Relaxed structures from a DFT study of a free-standing (101) film of 8 cation layers cut from polar orthorhombic (Pca21) HfO2; polar axis c, with 2 × (O replaced by 2 F) on each face per 36 Å² cell

They can include metastable forms, forms that only their symmetry keeps from distorting, and reference structures, such as a clean host or a free molecule. Many lattices were held, and may come from another functional. Learned potentials proposed many of the starting structures, and made any amorphous part.

A film (8 F, 16 Hf and 28 O atoms), relaxed in r2SCAN+rVV10:
52
Lattice="5.0147 0 0 0 7.2581 0 0 0 30.5" pbc="T T F"
F 1.614 3.903 7.005
F 0.592 0.648 7.422
Hf 1.354 4.184 8.853
O 2.617 5.788 8.881
F 2.382 2.033 8.968
F 4.596 3.131 8.965
Hf 1.371 0.122 9.075
O 0.184 5.764 9.471
O 0.339 1.071 10.557
O 2.34 3.881 10.617
O 2.71 0.233 10.798
Hf 3.707 2.204 10.757
Hf 3.639 5.577 10.828
O 4.727 3.878 11.435
O 4.696 6.424 12.411
Hf 1.321 0.322 12.468
O 2.656 2.126 12.483
O 2.327 5.554 12.572
Hf 1.303 3.726 12.738
O 0.219 1.941 13.155
O 2.334 0.246 14.233
O 0.263 4.509 14.284
Hf 3.653 5.719 14.299
Hf 3.679 1.835 14.536
O 2.637 3.684 14.473
O 4.742 0.065 15.034
O 4.767 2.559 16.081
O 2.634 5.677 16.07
Hf 1.324 3.841 16.172
O 2.372 1.773 16.303
Hf 1.277 7.236 16.4
O 0.229 5.444 16.825
O 2.41 3.832 17.886
O 0.276 0.669 18.004
Hf 3.689 1.923 17.963
Hf 3.763 5.351 18.224
O 2.691 7.148 18.213
O 4.852 3.489 18.545
O 2.656 2.085 19.71
O 0.071 5.826 19.695
Hf 1.482 0.068 19.955
Hf 1.214 3.597 20.014
O 2.563 5.213 20.132
O 0.34 1.619 20.512
O 2.995 0.201 21.358
O 4.76 3.849 21.427
Hf 3.823 2.022 21.744
Hf 3.916 5.66 21.688
F 2.192 3.228 21.954
F 0.636 6.647 21.961
F 3.269 5.343 23.434
F 4.389 1.604 23.495

A film (8 F, 16 Hf and 28 O atoms), relaxed in r2SCAN+rVV10:
52
Lattice="5.0147 0 0 0 7.2581 0 0 0 30.2" pbc="T T F"
F 0.575 0.257 7.04
F 1.396 4.338 7
F 4.796 2.345 8.527
F 2.936 6.665 8.568
Hf 1.14 0.394 8.829
Hf 1.207 3.911 8.832
O 2.236 2.096 8.915
O 0.425 5.745 9.348
O 2.934 4.292 9.836
Hf 3.593 2.277 10.409
O 4.911 0.655 10.54
Hf 3.709 6.024 10.511
O 2.431 0.384 10.794
O 0.313 3.438 10.753
O 2.847 2.802 12.198
O 4.896 5.769 12.168
O 2.393 5.547 12.32
Hf 1.151 0.177 12.409
Hf 1.094 3.915 12.55
O 0.369 1.949 13.026
O 2.907 0.463 13.538
Hf 3.619 5.78 14.027
Hf 3.611 2.261 14.142
O 4.86 4.095 14.249
O 2.357 3.948 14.408
O 0.421 6.836 14.352
O 4.865 1.943 15.79
O 2.929 6.313 15.846
O 2.353 1.796 15.95
Hf 1.104 3.629 16.056
Hf 1.111 0.111 16.172
O 0.401 5.428 16.662
O 2.876 3.942 17.174
Hf 3.603 1.975 17.649
Hf 3.659 5.713 17.789
O 4.901 0.344 17.879
O 2.389 0.122 18.029
O 0.34 3.089 18
O 2.82 2.451 19.445
O 4.941 5.508 19.404
O 2.405 5.235 19.658
Hf 1.204 7.125 19.688
Hf 1.087 3.614 19.789
O 0.428 1.599 20.364
O 2.934 0.145 20.851
O 4.744 3.794 21.283
Hf 3.715 1.979 21.366
Hf 3.65 5.496 21.37
F 0.432 6.484 21.631
F 2.291 3.548 21.67
F 3.897 1.557 23.2
F 3.089 5.632 23.16
